Relaxed structures: Fm-3m BaO(100) on Pnma CaZrO3(010)

2 cells of BaO(100) on 1 of CaZrO3(010), with [010] along [001]; the film is strained by +4.5% and +1.0% in the plane and −1.4% along its normal. The learned potential PET-MAD placed the film on the substrate, for up to three pairs of terminations. DFT then relaxed up to 6 Å on each side of the interface, with the rest of the substrate held and the rest of the film rigid, and the same atoms of each slab alone.

The interface (14 Ba, 10 Ca, 44 O and 10 Zr atoms), relaxed in r2SCAN+rVV10:
78
Lattice="5.572 0 0 0 5.7655 0 0 0 50.4" pbc="T T F"
O 3.321 2.58 6.995
O 5.037 5.459 6.995
Ca 2.929 0.346 7.174
Ca 5.432 3.229 7.175
O 1.045 1.763 8.515
O 1.741 4.645 8.512
Zr 0.021 0.01 8.93
Zr 2.767 2.892 8.93
O 3.823 1.065 9.353
O 4.538 3.946 9.351
O 0.596 0.247 10.973
Ca 5.514 2.579 10.978
O 2.19 3.131 10.972
Ca 2.843 5.461 10.979
O 3.882 1.151 12.503
O 4.475 4.034 12.503
Zr 0 0 12.957
Zr 2.786 2.883 12.957
O 1.096 1.732 13.411
O 1.69 4.615 13.411
Ca 2.711 0.302 14.956
O 3.383 2.644 14.956
Ca 0.075 3.185 14.956
O 4.975 5.527 14.956
O 1.096 1.732 16.502
O 1.69 4.615 16.502
Zr 0 0 16.956
Zr 2.786 2.883 16.956
O 3.882 1.151 17.41
O 4.475 4.034 17.41
O 0.597 0.239 18.956
Ca 5.497 2.581 18.956
O 2.189 3.122 18.956
Ca 2.861 5.464 18.956
O 3.881 1.141 20.503
O 4.478 4.023 20.504
Zr 2.775 2.873 20.95
Zr 0.011 5.756 20.95
O 1.081 1.738 21.421
O 1.706 4.621 21.42
O 3.345 2.639 22.942
O 5.013 5.522 22.942
Ca 2.746 0.28 22.983
Ca 0.039 3.163 22.983
O 1.099 1.712 24.618
O 1.687 4.596 24.618
Zr 2.813 2.88 24.95
Zr 5.544 5.762 24.951
O 3.846 1.097 25.185
O 4.512 3.979 25.184
Ba 5.557 2.743 27.115
O 2.622 2.878 27.102
Ba 2.8 5.626 27.114
O 0.163 5.761 27.102
Ba 2.78 2.765 29.838
Ba 0.004 5.652 29.838
O 2.836 0.054 29.862
O 5.526 2.928 29.863
Ba 0 2.805 32.544
O 2.786 2.805 32.544
O 0 5.687 32.544
Ba 2.786 5.687 32.544
O 0 2.805 35.262
Ba 2.786 2.805 35.262
Ba 0 5.687 35.262
O 2.786 5.687 35.262
Ba 0 2.805 37.98
O 2.786 2.805 37.98
O 0 5.687 37.98
Ba 2.786 5.687 37.98
Ba 2.782 2.839 40.714
Ba 5.568 5.722 40.714
O 5.567 2.81 40.764
O 2.781 5.693 40.764
O 2.771 2.538 43.265
O 5.557 5.421 43.265
Ba 0.001 2.876 43.395
Ba 2.786 5.758 43.395

The strained slab of Fm-3m BaO(100) alone (14 Ba and 14 O atoms), relaxed in r2SCAN+rVV10:
28
Lattice="5.572 0 0 0 5.7655 0 0 0 30.24" pbc="T T F"
Ba 5.57 2.863 7.011
Ba 2.784 5.745 7.009
O 2.784 2.577 7.129
O 5.57 5.461 7.129
O 5.57 2.788 9.612
O 2.784 5.664 9.613
Ba 2.785 2.852 9.675
Ba 5.571 5.733 9.675
Ba 0 2.808 12.401
O 2.786 2.808 12.401
O 0 5.691 12.401
Ba 2.786 5.691 12.401
O 0 2.808 15.119
Ba 2.786 2.808 15.119
Ba 0 5.691 15.119
O 2.786 5.691 15.119
Ba 0 2.808 17.837
O 2.786 2.808 17.837
O 0 5.691 17.837
Ba 2.786 5.691 17.837
Ba 2.782 2.843 20.571
O 5.567 2.814 20.621
O 2.781 5.697 20.621
Ba 5.568 5.726 20.571
O 2.771 2.541 23.122
O 5.557 5.424 23.122
Ba 0 2.879 23.252
Ba 2.786 5.762 23.252

The interface (14 Ba, 10 Ca, 44 O and 10 Zr atoms), relaxed in r2SCAN+rVV10:
78
Lattice="5.572 0 0 0 5.7655 0 0 0 50.4" pbc="T T F"
O 3.847 1.101 6.755
O 4.512 3.982 6.752
Zr 5.446 0.007 7.178
Zr 2.91 2.891 7.178
O 1.19 1.575 7.534
O 1.596 4.459 7.533
Ca 2.647 0.253 8.973
Ca 0.138 3.135 8.974
O 3.409 2.646 9.09
O 4.949 5.529 9.09
O 1.104 1.714 10.613
O 1.682 4.597 10.613
Zr 2.782 2.864 11.097
Zr 0.004 5.747 11.098
O 3.882 1.151 11.541
O 4.475 4.034 11.541
O 0.597 0.239 13.087
Ca 5.497 2.581 13.087
O 2.189 3.122 13.087
Ca 2.861 5.464 13.087
O 3.882 1.151 14.632
O 4.475 4.034 14.632
Zr 0 0 15.086
Zr 2.786 2.883 15.086
O 1.096 1.732 15.541
O 1.69 4.615 15.541
Ca 2.711 0.302 17.086
O 3.383 2.644 17.086
Ca 0.075 3.185 17.086
O 4.975 5.527 17.086
O 1.096 1.732 18.632
O 1.69 4.615 18.632
Zr 0 0 19.086
Zr 2.786 2.883 19.086
O 3.882 1.151 19.54
O 4.475 4.034 19.54
O 0.615 0.243 21.08
Ca 5.492 2.577 21.064
O 2.17 3.126 21.08
Ca 2.865 5.461 21.063
O 3.871 1.123 22.621
O 4.487 4.005 22.622
Zr 0.003 0.006 23.094
Zr 2.781 2.889 23.095
O 1.095 1.712 23.598
O 1.689 4.595 23.599
Ca 2.826 0.358 24.968
O 3.379 2.589 25.037
Ca 5.531 3.241 24.968
O 4.977 5.472 25.037
O 2.619 0.204 27.315
O 0.166 3.091 27.315
Ba 5.555 0.407 27.397
Ba 2.807 3.292 27.398
O 5.519 0.137 30.102
Ba 2.781 0.346 30.068
O 2.838 3.017 30.103
Ba 0.011 3.226 30.069
Ba 0.004 0.296 32.783
O 2.79 0.296 32.783
O 0.004 3.179 32.783
Ba 2.79 3.179 32.783
O 0.004 0.296 35.501
Ba 2.79 0.296 35.501
Ba 0.004 3.179 35.501
O 2.79 3.179 35.501
Ba 0.004 0.296 38.22
O 2.79 0.296 38.22
O 0.004 3.179 38.22
Ba 2.79 3.179 38.22
Ba 2.786 0.331 40.953
O 5.571 0.302 41.003
Ba 0 3.214 40.953
O 2.785 3.185 41.003
O 2.775 0.03 43.504
O 5.561 2.912 43.504
Ba 0.004 0.367 43.634
Ba 2.79 3.25 43.634
